Relaxed point defects in Hf3TiO8 (I-42m)

Each is one defect in a periodic cell, named by the atoms that it adds and removes. Nearby atoms may have rearranged, and its site needn't be the most stable one. Unless it was free, the lattice is the bulk crystal's, which may come from another functional.

Tl in place of one Hf atom (Hf14O40Ti5Tl, charge -1), loosely relaxed in r2SCAN:
60
Lattice="7.5182 2.5061 -5.2039 -2.5061 7.5182 -5.2039 7.5182 2.5061 5.2039" pbc="T T T"
O 3.985 8.967 -8.761
Hf 5.017 7.495 -7.812
Hf 7.523 10.032 -7.782
O 6.494 8.533 -6.877
O 1.48 8.581 -6.858
O 6.125 6.126 -6.199
O 3.935 8.815 -6.151
O 8.895 8.903 -6.163
Ti 5.022 5.022 -5.187
Hf 2.507 7.517 -5.207
Hf 7.506 7.53 -5.217
Ti 10.023 10.023 -5.212
O 6.074 3.791 -4.284
O -1.161 6.082 -4.272
O 3.805 6.087 -4.263
O 8.969 6.237 -4.287
O 11.138 8.896 -4.255
O 6.169 8.955 -4.275
O 8.913 11.154 -4.255
O 8.676 3.525 -3.691
O 6.368 6.504 -3.686
O 1.44 6.493 -3.56
O 3.572 8.545 -3.558
O 8.546 8.579 -3.561
O 3.525 3.531 -3.539
O 11.514 6.497 -3.537
Hf 5.022 2.497 -2.633
Hf 2.484 5.006 -2.604
Tl 7.519 5.011 -2.606
Hf 5.005 7.511 -2.578
Hf 10.012 7.529 -2.636
Hf 7.511 10.05 -2.61
O 11.088 3.975 -1.652
O 3.953 6.043 -1.653
O 6.043 9.004 -1.67
O 11.055 8.956 -1.651
O 1.006 3.984 -1.649
O 6.027 3.86 -1.525
O 9.019 6.156 -1.532
O 1.4 1.382 -0.998
O 3.643 8.629 -0.955
O 8.741 3.56 -0.93
O 3.574 3.666 -0.937
O 11.47 6.349 -0.935
O 6.299 6.458 -0.927
O 8.603 8.717 -0.95
Ti 2.495 2.492 0.015
Ti 7.503 2.517 -0.025
Hf 4.998 5 0.005
Hf 10.04 5.023 0.002
Ti 7.528 7.511 -0.023
Hf 5.025 10.011 -0.012
O 3.718 1.432 0.937
O 6.398 3.617 0.987
O 8.642 6.409 0.982
O 8.998 4.006 1.634
O 6.04 6.021 1.637
Hf 5.033 2.514 2.599
Hf 7.516 5.011 2.596
O 6.516 3.528 3.556

Tl in place of one Hf atom (Hf14O40Ti5Tl, charge +1), loosely relaxed in r2SCAN:
60
Lattice="7.5182 2.5061 -5.2039 -2.5061 7.5182 -5.2039 7.5182 2.5061 5.2039" pbc="T T T"
O 3.992 8.873 -8.901
Hf 4.966 7.483 -7.776
Hf 7.76 9.849 -7.762
O 6.554 8.41 -6.917
O 1.384 8.692 -6.766
O 6.095 6.037 -6.278
O 3.863 8.791 -6.303
O 8.943 8.861 -6.258
Hf 2.438 7.458 -5.292
Hf 7.482 7.483 -5.287
Ti 9.992 10.072 -5.255
Ti 5.114 4.997 -5.102
O 3.919 6.248 -4.389
O 6.004 8.893 -4.37
O 11.055 8.85 -4.356
O 8.931 6.144 -4.275
O -0.999 6.481 -4.276
O 6.317 3.801 -4.232
O 8.949 11.14 -4.167
O 6.328 6.497 -3.78
O 3.478 8.744 -3.76
O 1.563 6.359 -3.676
O 8.441 8.557 -3.658
O 3.705 3.598 -3.583
Hf 4.911 7.611 -2.782
Hf 9.937 7.522 -2.745
Hf 5.13 2.45 -2.641
Hf 2.56 4.914 -2.564
Tl 7.441 5.219 -2.55
Hf 7.53 10.05 -2.603
O 8.494 3.375 -2.205
O 4.067 6.044 -1.789
O 6.002 9.02 -1.787
O 10.952 8.955 -1.737
O 1.041 3.916 -1.642
O 9.205 6.052 -1.579
O 6.035 3.83 -1.467
O 11.146 3.879 -1.517
O 3.641 8.574 -1.101
O 3.561 3.761 -0.955
O 8.548 8.677 -1.034
O 11.615 6.297 -0.886
O 6.393 6.539 -0.929
O 1.316 1.346 -0.782
O 8.732 3.521 -0.753
Hf 4.951 9.917 -0.164
Hf 5.004 5.082 -0.054
Ti 2.529 2.509 -0.039
Ti 7.249 2.462 0.029
Hf 10.122 5.084 0.051
Ti 7.517 7.589 0.1
O 6.43 3.804 0.99
O 8.703 6.405 0.962
O 3.414 1.304 1.086
O 6.1 6.233 1.541
O 3.983 3.992 1.625
O 9.047 4.035 1.692
Hf 7.465 5.03 2.542
Hf 4.928 2.565 2.653
O 6.521 3.492 3.482

Tl in place of one Hf atom (Hf14O40Ti5Tl, atomic moments summing to 0.9 μB), loosely relaxed in r2SCAN:
60
Lattice="7.5182 2.5061 -5.2039 -2.5061 7.5182 -5.2039 7.5182 2.5061 5.2039" pbc="T T T"
Hf 7.772 9.887 -7.869
Hf 5.07 7.632 -7.735
O 1.323 8.627 -6.761
O 6.486 8.733 -6.797
O 6.145 6.273 -6.253
O 8.925 8.876 -6.285
O 3.915 8.865 -6.239
Ti 5.085 4.955 -5.343
Hf 2.625 7.471 -5.292
Hf 7.558 7.551 -5.222
Ti 9.937 9.977 -5.08
O 10.988 8.609 -4.471
O 4.158 6.319 -4.443
O 9.06 6.39 -4.262
O 6.255 9.014 -4.285
O 8.697 11.176 -4.253
O 6.057 4.002 -4.092
O -0.885 6.106 -4.109
O 3.778 8.742 -3.696
O 8.67 8.71 -3.68
O 3.479 3.552 -3.615
O 1.735 6.421 -3.619
O 6.639 6.561 -3.577
O 11.18 11.179 -3.618
O 8.809 3.768 -3.456
Hf 5.008 7.447 -2.73
Hf 10.023 7.511 -2.658
Hf 7.535 9.982 -2.666
Hf 4.899 2.469 -2.646
Hf 2.474 4.886 -2.532
Hf 7.371 5.016 -2.486
O 4.099 5.89 -1.858
O 11.093 9.007 -1.789
O 8.873 6.147 -1.658
O 6.259 8.748 -1.661
O 6.025 3.805 -1.597
O 1.015 3.865 -1.592
O 10.943 4.002 -1.634
O 3.417 8.375 -1.207
O 3.629 3.635 -1.022
O 6.399 6.257 -0.987
O 11.247 6.458 -0.96
O 8.767 8.652 -1.018
O 8.475 3.806 -0.837
Ti 7.514 7.564 -0.162
Hf 5.022 5.012 -0.069
Tl 4.844 9.807 -0.083
Ti 7.457 2.506 0.031
Hf 9.928 5.081 -0.027
O 1.368 1.403 0.281
Ti 2.798 2.699 0.294
O 6.411 3.752 0.966
O 8.498 6.374 0.955
O 3.85 1.286 1.064
O 3.918 3.757 1.585
O 5.834 6.132 1.56
O 8.878 3.997 2.026
Hf 7.3 5.137 2.507
Hf 5.016 2.354 2.633
O 6.221 3.758 3.578
